Relaxed structures from a DFT study of interstitial H at the Frank partial of interstitial type in Si (Fd-3m)

They can include metastable forms and reference structures, such as a clean host or a free molecule. Learned potentials proposed many of the starting structures, and made any amorphous part.

The defect in the dipole's cell (HSi624, charge -3), relaxed in r2SCAN:
625
Lattice="20.0514 -20.3168 -0.0005 20.2121 20.3168 -0.0013 0 0 15.3992" pbc="T T T"
Si 25.347 -12.402 0.023
Si 18.622 -9.767 0.019
Si 14.105 -9.131 0.003
Si 20.872 -9.03 0.041
Si 14.131 -6.745 0.043
Si 27.917 3.228 0.048
Si 25.557 6.791 0.031
Si 18.806 9.018 0.036
Si 21.056 9.766 0.013
Si 14.335 12.394 0.02
Si 25.364 -10.061 0.061
Si 27.652 -9.535 0.106
Si 27.648 -7.155 0.123
Si 20.899 -6.684 0.081
Si 29.917 -6.581 0.134
Si 23.175 -6.017 0.103
Si 16.364 -5.886 0.069
Si 23.21 -3.651 0.14
Si 16.385 -3.509 0.121
Si 11.807 -2.802 0.121
Si 18.66 -2.738 0.131
Si 21.04 2.745 0.125
Si 23.314 3.526 0.109
Si 16.456 3.604 0.14
Si 23.331 5.908 0.059
Si 16.499 5.979 0.099
Si 9.775 6.554 0.134
Si 18.779 6.667 0.076
Si 12.041 7.134 0.122
Si 12.037 9.513 0.104
Si 14.321 10.05 0.058
Si 29.928 -4.192 0.181
Si 25.486 -2.959 0.168
Si 18.715 -0.367 0.194
Si 20.988 0.372 0.194
H 28.05 1.539 0.212
Si 14.17 2.894 0.171
Si 9.756 4.16 0.179
Si 25.445 -0.581 0.297
Si 14.181 0.477 0.285
Si 11.922 -0.293 0.429
Si 27.74 -0.175 0.511
Si 8.3 -1.34 1.473
Si 31.331 1.353 1.472
Si 6.012 -1.14 1.597
Si 33.625 1.148 1.603
Si 35.826 -1.945 1.738
Si 33.713 -1.115 1.661
Si 5.948 1.121 1.654
Si 3.837 1.95 1.738
Si 37.793 1.978 1.733
Si 22.082 18.346 1.73
Si 19.933 19.155 1.749
Si 19.73 -19.149 1.75
Si 17.536 -15.995 1.835
Si 6.403 -4.772 1.839
Si 8.52 -3.635 1.842
Si 31.153 3.664 1.828
Si 33.276 4.793 1.836
Si 22.136 16.003 1.832
Si 24.108 -16.067 1.87
Si 19.734 -15.208 1.854
Si 26.435 -13.259 1.947
Si 13.049 -13.192 1.866
Si 19.732 -12.877 1.898
Si 15.234 -12.222 1.889
Si 21.97 -12.155 1.921
Si 15.248 -9.861 1.928
Si 10.796 -9.552 1.891
Si 17.48 -9.017 1.949
Si 10.866 -7.183 1.889
Si 33.323 -4.739 1.898
Si 35.618 -4.248 1.868
Si 6.355 4.733 1.9
Si 28.824 7.231 1.883
Si 22.206 9.027 1.941
Si 28.889 9.598 1.892
Si 24.435 9.887 1.921
Si 17.709 12.151 1.917
Si 24.448 12.244 1.883
Si 19.946 12.879 1.894
Si 26.635 13.218 1.864
Si 13.248 13.25 1.945
Si 19.939 15.212 1.851
Si 28.735 -10.452 2.034
Si 21.993 -9.821 1.963
Si 24.272 -9.202 1.99
Si 30.998 -7.514 2.044
Si 24.294 -6.843 2.026
Si 17.506 -6.654 1.991
Si 12.975 -6.009 1.973
Si 19.769 -5.889 2.01
Si 12.977 -3.581 2.038
Si 24.479 2.733 2.028
Si 19.888 3.527 2.046
Si 26.713 3.655 2.031
Si 19.922 5.891 2.004
Si 26.707 6.064 1.97
Si 13.108 6.202 2.05
Si 22.183 6.664 1.982
Si 15.389 6.823 2.021
Si 8.69 7.488 2.045
Si 15.412 9.186 1.985
Si 17.689 9.815 1.958
Si 10.953 10.429 2.034
Si 26.575 -6.229 2.055
Si 26.604 -3.83 2.087
Si 19.808 -3.524 2.052
Si 22.094 -2.804 2.068
Si 15.232 -2.727 2.053
Si 22.121 -0.423 2.127
Si 17.575 0.424 2.127
Si 17.601 2.799 2.068
Si 10.792 3.152 2.139
Si 13.072 3.797 2.087
Si 28.895 -3.249 2.177
Si 15.312 -0.335 2.182
Si 24.383 0.335 2.181
Si 10.882 0.717 2.43
Si 28.817 -0.878 2.519
Si 8.828 -0.069 3.336
Si 30.844 0.066 3.34
Si 5.034 -1.932 3.544
Si 34.621 1.942 3.544
Si 32.521 -1.595 3.585
Si 2.878 -1.163 3.645
Si 36.779 1.171 3.645
Si 7.15 1.592 3.574
Si 20.746 -18.348 3.679
Si 36.828 -1.144 3.663
Si 2.834 1.15 3.662
Si 18.916 18.353 3.678
Si 20.814 -16.005 3.774
Si 23.034 -15.27 3.798
Si 16.44 -15.225 3.766
Si 23.065 -12.957 3.843
Si 16.402 -12.901 3.809
Si 18.62 -12.101 3.828
Si 11.939 -10.217 3.818
Si 9.716 -6.531 3.805
Si 5.196 -4.222 3.754
Si 9.746 -4.147 3.792
Si 32.237 -3.886 3.822
Si 7.441 3.876 3.821
Si 29.938 4.173 3.781
Si 34.48 4.235 3.751
Si 29.968 6.561 3.797
Si 32.09 7.737 3.794
Si 27.744 10.253 3.818
Si 21.062 12.108 3.823
Si 27.806 12.613 3.796
Si 23.277 12.916 3.805
Si 16.615 12.954 3.839
Si 23.236 15.239 3.763
Si 16.641 15.269 3.795
Si 18.858 16.009 3.771
Si 25.348 -12.405 3.874
Si 25.365 -10.064 3.913
Si 18.629 -9.759 3.87
Si 14.092 -9.146 3.856
Si 20.881 -9.018 3.891
Si 14.126 -6.754 3.896
Si 20.912 -6.667 3.931
Si 16.359 -5.89 3.92
Si 27.89 2.803 3.938
Si 23.335 5.902 3.908
Si 16.499 5.979 3.949
Si 18.779 6.667 3.926
Si 25.556 6.798 3.891
Si 18.806 9.018 3.885
Si 25.588 9.185 3.854
Si 21.056 9.766 3.863
Si 14.321 10.049 3.909
Si 14.335 12.393 3.871
Si 27.652 -9.538 3.958
Si 27.651 -7.16 3.975
Si 29.925 -6.609 4.002
Si 23.192 -5.986 3.953
Si 23.236 -3.61 3.992
Si 16.382 -3.512 3.972
Si 25.523 -2.907 4.02
Si 11.807 -2.8 3.973
Si 18.657 -2.739 3.981
Si 18.712 -0.368 4.045
Si 20.984 0.37 4.043
Si 21.044 2.742 3.972
Si 14.17 2.894 4.02
Si 23.323 3.517 3.952
Si 16.456 3.604 3.99
Si 9.756 4.16 4.029
Si 9.775 6.553 3.984
Si 12.041 7.134 3.972
Si 12.038 9.512 3.956
Si 29.936 -4.231 4.056
Si 25.513 -0.487 4.131
Si 14.182 0.478 4.135
Si 11.924 -0.292 4.28
Si 27.775 0.267 4.289
Si 8.299 -1.339 5.324
Si 31.365 1.343 5.33
Si 6.011 -1.139 5.447
Si 33.724 -1.118 5.512
Si 5.948 1.122 5.504
Si 33.654 1.145 5.453
Si 19.727 -19.148 5.599
Si 35.833 -1.949 5.59
Si 3.836 1.95 5.588
Si 37.79 1.979 5.58
Si 22.08 18.348 5.579
Si 19.931 19.156 5.598
Si 24.108 -16.067 5.719
Si 17.537 -15.994 5.685
Si 19.736 -15.206 5.704
Si 13.046 -13.2 5.715
Si 19.735 -12.874 5.748
Si 15.232 -12.223 5.737
Si 10.79 -9.558 5.74
Si 10.869 -7.188 5.737
Si 6.403 -4.769 5.69
Si 33.325 -4.739 5.747
Si 35.621 -4.252 5.719
Si 8.52 -3.633 5.693
Si 31.16 3.646 5.683
Si 33.275 4.787 5.686
Si 28.814 7.211 5.731
Si 28.891 9.582 5.738
Si 24.447 12.247 5.736
Si 19.945 12.88 5.743
Si 26.634 13.221 5.716
Si 19.939 15.212 5.7
Si 22.134 16.007 5.68
Si 26.436 -13.261 5.798
Si 21.973 -12.151 5.771
Si 15.247 -9.863 5.776
Si 21.998 -9.816 5.813
Si 24.276 -9.194 5.839
Si 17.48 -9.017 5.798
Si 17.507 -6.654 5.84
Si 12.971 -6.008 5.823
Si 6.355 4.732 5.75
Si 26.714 6.024 5.806
Si 22.184 6.66 5.83
Si 22.207 9.025 5.79
Si 15.412 9.186 5.835
Si 17.688 9.815 5.807
Si 24.433 9.889 5.773
Si 17.709 12.151 5.766
Si 13.248 13.25 5.796
Si 28.736 -10.454 5.885
Si 31.001 -7.528 5.906
Si 24.302 -6.831 5.874
Si 26.583 -6.215 5.9
Si 19.77 -5.887 5.859
Si 26.617 -3.809 5.935
Si 12.977 -3.579 5.888
Si 19.808 -3.523 5.901
Si 22.094 -2.799 5.92
Si 15.231 -2.725 5.904
Si 24.465 2.729 5.889
Si 17.603 2.799 5.916
Si 19.891 3.526 5.894
Si 26.717 3.586 5.861
Si 13.072 3.796 5.936
Si 19.921 5.89 5.853
Si 13.108 6.199 5.899
Si 15.389 6.822 5.871
Si 8.691 7.487 5.895
Si 10.956 10.419 5.892
Si 28.896 -3.174 5.995
Si 22.121 -0.423 5.975
Si 15.312 -0.335 6.033
Si 24.385 0.336 6.026
Si 17.575 0.424 5.977
Si 10.792 3.152 5.989
Si 28.802 -0.738 6.294
Si 10.883 0.718 6.279
Si 8.828 -0.068 7.184
Si 30.848 0.071 7.196
Si 5.033 -1.929 7.394
Si 32.523 -1.591 7.432
Si 7.149 1.592 7.424
Si 34.63 1.941 7.401
Si 20.745 -18.347 7.529
Si 2.876 -1.163 7.495
Si 36.831 -1.144 7.515
Si 2.833 1.15 7.512
Si 36.786 1.171 7.498
Si 18.919 18.352 7.529
Si 20.816 -16.004 7.624
Si 23.035 -15.268 7.647
Si 16.439 -15.225 7.615
Si 9.715 -6.532 7.649
Si 5.194 -4.218 7.603
Si 9.749 -4.149 7.639
Si 29.935 4.166 7.63
Si 34.48 4.233 7.602
Si 29.966 6.554 7.644
Si 32.087 7.732 7.642
Si 27.809 12.605 7.642
Si 23.233 15.245 7.611
Si 16.644 15.267 7.645
Si 18.86 16.008 7.622
Si 23.067 -12.955 7.692
Si 16.402 -12.901 7.657
Si 25.349 -12.402 7.723
Si 18.62 -12.1 7.676
Si 11.938 -10.221 7.664
Si 18.63 -9.758 7.719
Si 14.09 -9.147 7.702
Si 20.882 -9.016 7.741
Si 14.126 -6.756 7.743
Si 32.24 -3.88 7.669
Si 7.441 3.875 7.671
Si 25.561 6.77 7.728
Si 18.805 9.018 7.735
Si 25.594 9.166 7.693
Si 21.054 9.766 7.711
Si 27.742 10.243 7.66
Si 21.061 12.109 7.671
Si 14.336 12.393 7.72
Si 23.272 12.925 7.651
Si 16.616 12.953 7.689
Si 25.367 -10.059 7.761
Si 27.654 -9.531 7.805
Si 27.651 -7.151 7.821
Si 20.913 -6.665 7.781
Si 29.918 -6.575 7.836
Si 23.194 -5.982 7.802
Si 16.359 -5.891 7.769
Si 23.239 -3.606 7.842
Si 16.383 -3.512 7.82
Si 11.806 -2.798 7.822
Si 18.658 -2.739 7.83
Si 21.039 2.742 7.824
Si 27.877 2.81 7.806
Si 23.313 3.518 7.809
Si 16.458 3.604 7.839
Si 23.331 5.897 7.759
Si 16.499 5.979 7.799
Si 9.775 6.551 7.834
Si 18.778 6.667 7.775
Si 12.043 7.126 7.823
Si 12.041 9.5 7.807
Si 14.322 10.048 7.758
Si 29.929 -4.177 7.885
Si 25.525 -2.899 7.87
Si 18.713 -0.368 7.894
Si 20.985 0.37 7.893
Si 14.171 2.895 7.87
Si 9.756 4.159 7.88
Si 25.51 -0.478 7.983
Si 14.182 0.479 7.986
Si 11.925 -0.291 8.128
Si 27.767 0.29 8.14
Si 8.3 -1.338 9.171
Si 31.366 1.348 9.185
Si 6.012 -1.139 9.297
Si 33.654 1.146 9.305
Si 35.83 -1.948 9.44
Si 33.719 -1.117 9.365
Si 5.947 1.122 9.354
Si 3.835 1.95 9.438
Si 37.793 1.98 9.434
Si 22.081 18.347 9.431
Si 19.729 -19.149 9.451
Si 17.54 -15.993 9.533
Si 6.403 -4.769 9.534
Si 8.52 -3.633 9.538
Si 31.159 3.65 9.534
Si 33.275 4.79 9.535
Si 22.135 16.005 9.533
Si 19.932 19.156 9.45
Si 24.108 -16.067 9.569
Si 19.737 -15.206 9.553
Si 26.436 -13.26 9.646
Si 13.048 -13.197 9.562
Si 19.736 -12.873 9.596
Si 15.233 -12.222 9.585
Si 21.973 -12.15 9.619
Si 15.248 -9.862 9.623
Si 10.79 -9.557 9.585
Si 17.48 -9.016 9.646
Si 10.868 -7.187 9.582
Si 33.326 -4.738 9.596
Si 35.622 -4.251 9.566
Si 6.355 4.732 9.599
Si 28.816 7.214 9.576
Si 22.204 9.027 9.637
Si 28.892 9.585 9.581
Si 24.429 9.895 9.604
Si 17.71 12.15 9.617
Si 24.446 12.251 9.573
Si 19.946 12.879 9.593
Si 26.633 13.221 9.557
Si 13.248 13.251 9.644
Si 19.94 15.212 9.551
Si 28.736 -10.452 9.733
Si 21.999 -9.815 9.662
Si 24.277 -9.192 9.687
Si 30.999 -7.521 9.737
Si 24.302 -6.829 9.724
Si 17.508 -6.653 9.689
Si 26.584 -6.212 9.749
Si 12.973 -6.008 9.669
Si 19.771 -5.886 9.709
Si 12.977 -3.58 9.735
Si 24.463 2.733 9.743
Si 19.889 3.526 9.746
Si 26.711 3.6 9.721
Si 19.921 5.89 9.702
Si 26.71 6.034 9.659
Si 22.182 6.662 9.679
Si 15.389 6.822 9.721
Si 8.69 7.488 9.743
Si 15.413 9.186 9.684
Si 17.689 9.814 9.658
Si 10.955 10.423 9.73
Si 26.619 -3.805 9.786
Si 19.809 -3.522 9.751
Si 28.896 -3.16 9.844
Si 22.095 -2.797 9.77
Si 15.231 -2.726 9.751
Si 22.121 -0.421 9.827
Si 17.576 0.424 9.827
Si 17.602 2.798 9.768
Si 10.792 3.151 9.839
Si 13.073 3.794 9.787
Si 13.109 6.197 9.751
Si 15.313 -0.334 9.882
Si 24.383 0.338 9.882
Si 10.883 0.717 10.129
Si 28.796 -0.721 10.154
Si 8.828 -0.069 11.035
Si 30.845 0.08 11.054
Si 5.035 -1.933 11.243
Si 32.515 -1.589 11.283
Si 2.879 -1.164 11.346
Si 36.782 1.171 11.349
Si 7.15 1.592 11.274
Si 34.626 1.943 11.255
Si 20.745 -18.348 11.381
Si 36.828 -1.144 11.365
Si 2.834 1.15 11.363
Si 34.486 4.237 11.449
Si 18.916 18.353 11.379
Si 20.815 -16.004 11.474
Si 23.034 -15.27 11.497
Si 16.444 -15.224 11.463
Si 23.065 -12.956 11.542
Si 16.405 -12.899 11.505
Si 18.622 -12.1 11.524
Si 11.939 -10.216 11.51
Si 9.716 -6.529 11.495
Si 5.196 -4.222 11.452
Si 9.746 -4.146 11.486
Si 32.24 -3.882 11.517
Si 7.441 3.876 11.521
Si 29.936 4.176 11.48
Si 29.97 6.565 11.491
Si 32.092 7.739 11.487
Si 25.583 9.198 11.529
Si 27.742 10.257 11.5
Si 21.062 12.108 11.521
Si 27.805 12.615 11.485
Si 23.278 12.916 11.5
Si 16.615 12.954 11.539
Si 23.237 15.238 11.461
Si 16.642 15.269 11.496
Si 18.859 16.008 11.472
Si 25.348 -12.404 11.571
Si 25.365 -10.062 11.609
Si 18.63 -9.758 11.567
Si 14.093 -9.145 11.55
Si 20.882 -9.017 11.59
Si 14.127 -6.754 11.59
Si 20.913 -6.665 11.63
Si 16.36 -5.89 11.617
Si 23.331 5.906 11.607
Si 16.499 5.979 11.649
Si 18.779 6.667 11.625
Si 25.546 6.818 11.558
Si 18.806 9.018 11.585
Si 21.056 9.766 11.561
Si 14.322 10.05 11.607
Si 14.335 12.394 11.569
Si 27.652 -9.534 11.653
Si 27.649 -7.155 11.669
Si 29.92 -6.594 11.672
Si 23.193 -5.983 11.652
Si 29.933 -4.208 11.714
Si 23.238 -3.607 11.692
Si 16.382 -3.512 11.669
Si 25.524 -2.902 11.721
Si 11.806 -2.8 11.669
Si 18.658 -2.739 11.68
Si 18.715 -0.368 11.745
Si 20.989 0.371 11.747
Si 21.041 2.744 11.676
Si 27.876 2.826 11.662
Si 14.17 2.893 11.721
Si 23.317 3.523 11.663
Si 16.456 3.603 11.69
Si 9.756 4.159 11.729
Si 9.775 6.553 11.683
Si 12.041 7.133 11.672
Si 12.038 9.512 11.653
Si 25.506 -0.48 11.836
Si 14.183 0.477 11.834
Si 11.924 -0.293 11.978
Si 27.757 0.29 12.01
Si 8.299 -1.34 13.022
Si 31.353 1.357 13.049
Si 6.011 -1.14 13.147
Si 33.713 -1.115 13.214
Si 5.948 1.121 13.204
Si 33.643 1.149 13.157
Si 19.728 -19.149 13.301
Si 35.825 -1.946 13.29
Si 3.837 1.95 13.288
Si 37.79 1.979 13.285
Si 22.082 18.345 13.28
Si 19.933 19.155 13.299
Si 24.108 -16.067 13.419
Si 17.537 -15.994 13.384
Si 19.735 -15.208 13.403
Si 13.055 -13.187 13.408
Si 19.732 -12.876 13.447
Si 15.239 -12.219 13.433
Si 10.795 -9.551 13.433
Si 10.865 -7.181 13.43
Si 6.403 -4.772 13.387
Si 33.323 -4.738 13.447
Si 35.618 -4.249 13.417
Si 8.52 -3.635 13.389
Si 31.169 3.671 13.38
Si 6.355 4.733 13.449
Si 33.285 4.799 13.38
Si 28.822 7.238 13.42
Si 28.886 9.603 13.425
Si 24.448 12.245 13.43
Si 19.946 12.879 13.443
Si 26.635 13.218 13.41
Si 19.94 15.212 13.401
Si 22.136 16.003 13.381
Si 26.435 -13.259 13.496
Si 21.971 -12.153 13.469
Si 15.25 -9.858 13.472
Si 21.995 -9.819 13.512
Si 24.273 -9.198 13.536
Si 17.481 -9.015 13.495
Si 17.508 -6.652 13.538
Si 12.974 -6.008 13.519
Si 26.685 3.703 13.517
Si 26.693 6.097 13.48
Si 22.183 6.665 13.529
Si 22.206 9.028 13.489
Si 15.412 9.186 13.534
Si 17.689 9.815 13.507
Si 24.435 9.887 13.464
Si 17.71 12.151 13.466
Si 13.247 13.252 13.494
Si 28.735 -10.451 13.582
Si 30.997 -7.512 13.591
Si 24.297 -6.838 13.572
Si 26.579 -6.222 13.599
Si 19.77 -5.888 13.558
Si 26.617 -3.82 13.632
Si 12.976 -3.58 13.584
Si 19.808 -3.522 13.599
Si 22.093 -2.801 13.62
Si 15.231 -2.726 13.602
Si 24.472 2.743 13.596
Si 17.601 2.799 13.617
Si 19.887 3.527 13.596
Si 13.072 3.797 13.636
Si 19.922 5.891 13.553
Si 13.108 6.201 13.599
Si 15.389 6.823 13.571
Si 8.69 7.488 13.593
Si 10.953 10.43 13.582
Si 28.909 -3.212 13.663
Si 22.129 -0.421 13.68
Si 15.312 -0.335 13.732
Si 24.395 0.338 13.74
Si 17.575 0.424 13.676
Si 10.792 3.152 13.689
Si 28.811 -0.826 13.976
Si 10.882 0.717 13.978
Si 8.828 -0.07 14.884
Si 30.82 0.059 14.896
Si 5.035 -1.933 15.094
Si 32.509 -1.59 15.133
Si 7.15 1.591 15.123
Si 34.62 1.94 15.104
Si 20.747 -18.348 15.229
Si 2.878 -1.164 15.195
Si 36.829 -1.144 15.213
Si 2.835 1.149 15.212
Si 36.779 1.171 15.199
Si 18.917 18.352 15.228
Si 20.815 -16.004 15.324
Si 23.034 -15.269 15.347
Si 16.437 -15.227 15.315
Si 9.717 -6.534 15.35
Si 5.196 -4.222 15.303
Si 9.745 -4.149 15.339
Si 34.478 4.234 15.301
Si 30.003 4.324 15.321
Si 30.012 6.665 15.34
Si 32.126 7.787 15.338
Si 27.805 12.609 15.342
Si 23.236 15.238 15.312
Si 16.641 15.27 15.345
Si 18.859 16.008 15.321
Si 23.064 -12.956 15.392
Si 16.399 -12.904 15.357
Si 18.615 -12.106 15.376
Si 11.954 -10.183 15.363
Si 32.237 -3.883 15.37
Si 7.441 3.876 15.371
Si 25.589 9.179 15.395
Si 27.746 10.247 15.361
Si 21.062 12.109 15.371
Si 23.278 12.916 15.353
Si 16.615 12.955 15.389
